Relaxed surfaces of Ni4PtPd (Pmm2)

Miller indices refer to the conventional cell with roughly a = 3.6 Å, b = 3.7 Å, c = 11.0 Å. A slab's termination, or an adsorbate's site, needn't be the most stable one. Unless it was free, the lattice is the bulk crystal's, which may come from another functional.

A (113) slab (40 Ni, 10 Pd and 10 Pt atoms, net moment 42.9 μB), relaxed in r2SCAN with the first 12 atoms held:
60
Lattice="5.1574 0 0 2.4284 13.4751 0 0 0 22.8519" pbc="T T F"
Pt 1.415 0.685 11.372
Ni 3.993 0.67 11.362
Ni 2.679 2.996 11.418
Pd 5.258 3.016 11.432
Ni 2.629 7.529 11.447
Ni 5.207 7.531 11.449
Ni 3.893 9.741 11.424
Pt 6.472 9.735 11.419
Ni 2.579 11.952 11.399
Ni 5.157 11.958 11.404
Ni 1.364 5.343 11.49
Pd 3.943 5.331 11.481
Pt 1.307 3.622 7.145
Pd 5.105 5.946 7.138
Ni 2.609 1.419 7.222
Ni 5.27 1.396 7.217
Ni 3.893 3.644 7.178
Ni 2.554 5.971 7.228
Pd 3.798 8.284 7.207
Pt 6.391 12.691 7.212
Ni 6.403 8.322 7.302
Ni 2.487 10.468 7.281
Ni 5.161 10.465 7.28
Ni 3.809 12.733 7.254
Ni 1.365 2.159 9.25
Pt 3.943 2.17 9.279
Pd 2.616 4.496 9.33
Ni 5.194 4.487 9.252
Ni 3.875 6.814 9.326
Ni 2.577 8.996 9.329
Ni 5.145 8.997 9.328
Pt 3.848 11.204 9.325
Ni 6.426 11.216 9.319
Ni 2.539 13.432 9.304
Ni 5.113 13.426 9.288
Pd 1.287 6.795 9.363
Pd 2.75 1.541 13.548
Ni 5.245 6.054 13.548
Pt 3.934 8.272 13.513
Ni 6.514 8.272 13.528
Ni 2.629 10.487 13.512
Ni 5.212 10.486 13.509
Ni 3.905 12.681 13.512
Pt 6.495 12.697 13.491
Ni 5.322 1.519 13.585
Pd 1.414 3.846 13.571
Ni 3.993 3.855 13.617
Ni 2.669 6.059 13.564
Ni 1.449 2.358 15.649
Ni 2.743 4.62 15.625
Ni 5.238 4.636 15.625
Pt 1.387 6.793 15.629
Ni 3.97 6.778 15.596
Ni 2.624 9.029 15.574
Ni 5.286 9.032 15.573
Pt 3.972 11.19 15.61
Ni 6.53 11.158 15.57
Ni 5.219 13.45 15.61
Pd 0.246 0.064 15.711
Pd 4.038 2.408 15.749

A (001) slab (8 Ni, 2 Pd and 2 Pt atoms, net moment 8.1 μB), relaxed in r2SCAN with the first 4 atoms held:
12
Lattice="3.6112 0 0 0 3.6821 0 0 0 23.39" pbc="T T F"
Ni 1.806 0 10.718
Pt 0 1.841 10.71
Ni 0 0 12.522
Ni 1.806 1.841 12.514
Pd 0 1.841 7.103
Ni 1.806 0 7.334
Ni 0 0 8.919
Ni 1.806 1.841 8.91
Ni 1.806 0 14.31
Pt 0 1.841 14.314
Ni 1.806 1.841 16.071
Pd 0 0 16.292

A (112) slab (40 Ni, 10 Pd and 10 Pt atoms, net moment 42.1 μB), relaxed in r2SCAN with the first 24 atoms held:
60
Lattice="5.1574 0 0 -0.1002 12.1796 0 0 0 25.5457" pbc="T T F"
Ni 0.05 12.131 10.583
Ni 2.629 12.139 10.586
Ni 1.364 9.959 10.991
Pt 3.943 9.952 10.987
Ni 0.1 7.784 11.397
Ni 2.679 7.787 11.398
Pd 1.415 5.626 11.811
Ni 3.993 5.639 11.818
Ni 0.15 3.314 12.154
Pd 2.729 3.337 12.165
Ni 1.465 1.014 12.502
Pt 4.043 1.03 12.51
Ni 0.1 11.047 12.922
Ni 2.679 11.04 12.919
Pt 1.415 8.86 13.323
Ni 3.993 8.867 13.326
Ni 0.15 6.695 13.734
Ni 2.729 6.692 13.733
Pd 4.043 4.534 14.147
Ni 1.465 4.547 14.153
Pd 0.2 2.245 14.5
Ni 2.779 2.223 14.49
Pt 1.415 12.118 14.846
Ni 3.993 12.103 14.838
Pd 1.261 7.828 7.177
Ni 3.875 7.749 7.299
Pd 2.555 5.485 7.43
Ni 0.02 5.545 7.508
Pt 3.93 3.234 7.842
Ni 1.359 3.233 7.872
Ni 2.732 1.042 8.285
Ni 0.069 1.068 8.292
Pt 1.32 11.096 8.635
Ni 3.898 11.126 8.662
Ni 2.608 8.943 9.065
Ni 0.046 8.952 9.064
Ni 1.347 6.761 9.45
Pd 3.917 6.731 9.475
Ni 2.675 4.415 9.779
Pd 0.089 4.449 9.852
Pt 1.412 2.141 10.181
Ni 3.992 2.13 10.167
Ni 0.145 9.943 15.242
Ni 2.72 9.95 15.251
Ni 1.45 7.779 15.636
Pt 4.027 7.758 15.623
Ni 0.184 5.57 16.066
Ni 2.75 5.571 16.066
Ni 4.082 3.344 16.515
Pd 1.493 3.344 16.557
Ni 0.264 1.033 16.815
Pd 2.88 1.118 16.876
Ni 1.465 10.978 17.165
Pt 4.068 10.995 17.182
Ni 0.223 8.886 17.526
Ni 2.711 8.887 17.522
Ni 4.052 6.733 17.949
Pt 1.474 6.727 17.966
Ni 0.106 4.63 18.204
Ni 2.863 4.624 18.209
